Relaxed surfaces of Bi4SiTe7 (P-3m1)

Miller indices refer to the conventional cell with roughly a = 4.4 Å, c = 24.8 Å. A slab's termination, or an adsorbate's site, needn't be the most stable one. Unless it was free, the lattice is the bulk crystal's, which may come from another functional.

A (0001) slab (4 Bi, 1 Si and 7 Te atoms), relaxed in r2SCAN+rVV10 with the first 6 atoms held:
12
Lattice="4.3574 0 0 -2.1787 3.7736 0 0 0 35.6978" pbc="T T F"
Bi 2.179 1.258 13.13
Te 0 2.516 14.898
Te 0 0 17.596
Bi 2.179 1.258 19.365
Te 0 2.516 21.471
Si 0 0 23.032
Te 2.179 1.258 7.296
Bi 0 2.516 9.017
Te 0 0 11.083
Te 2.179 1.258 24.59
Bi 0 2.516 26.69
Te 0 0 28.415

A (0001) slab (8 Bi, 2 Si and 14 Te atoms), relaxed in r2SCAN+rVV10 with the first 13 atoms held:
24
Lattice="4.3574 0 0 -2.1787 3.7736 0 0 0 59.6327" pbc="T T F"
Te 0 0 17.596
Bi 2.179 1.258 19.365
Te 0 2.516 21.471
Si 0 0 23.032
Te 2.179 1.258 24.592
Bi 0 2.516 26.698
Te 0 0 28.468
Te 2.179 1.258 31.165
Bi 0 2.516 32.933
Te 0 0 34.999
Bi 2.179 1.258 37.065
Te 0 2.516 38.833
Te 0 0 41.531
Te 2.179 1.258 7.044
Bi 0 2.516 8.766
Te 0 0 10.826
Bi 2.179 1.258 12.874
Te 0 2.516 14.611
Bi 2.179 1.258 43.277
Te 0 2.516 45.367
Si 0 0 46.941
Te 2.179 1.258 48.495
Bi 0 2.516 50.596
Te 0 0 52.32

A (0001) slab (4 Bi, 1 Si and 7 Te atoms), relaxed in r2SCAN+rVV10 with the first 6 atoms held:
12
Lattice="4.3387 0 0 -2.1693 3.7574 0 0 0 35.9326" pbc="T T F"
Bi 2.169 1.252 13.111
Te 0 2.505 14.854
Te 0 0 17.86
Bi 2.169 1.252 19.609
Te 0 2.505 21.717
Si 0 0 23.281
Te 2.169 1.252 7.252
Bi 0 2.505 8.983
Te 0 0 11.051
Te 2.169 1.252 24.85
Bi 0 2.505 26.953
Te 0 0 28.687

A (0001) slab (8 Bi, 2 Si and 14 Te atoms), relaxed in r2SCAN+rVV10 with the first 13 atoms held:
24
Lattice="4.3387 0 0 -2.1693 3.7574 0 0 0 60.4112" pbc="T T F"
Te 0 0 17.86
Bi 2.169 1.252 19.609
Te 0 2.505 21.717
Si 0 0 23.281
Te 2.169 1.252 24.846
Bi 0 2.505 26.954
Te 0 0 28.703
Te 2.169 1.252 31.709
Bi 0 2.505 33.452
Te 0 0 35.521
Bi 2.169 1.252 37.589
Te 0 2.505 39.333
Te 0 0 42.339
Te 2.169 1.252 7.244
Bi 0 2.505 8.975
Te 0 0 11.044
Bi 2.169 1.252 13.102
Te 0 2.505 14.847
Bi 2.169 1.252 44.083
Te 0 2.505 46.183
Si 0 0 47.757
Te 2.169 1.252 49.32
Bi 0 2.505 51.427
Te 0 0 53.161
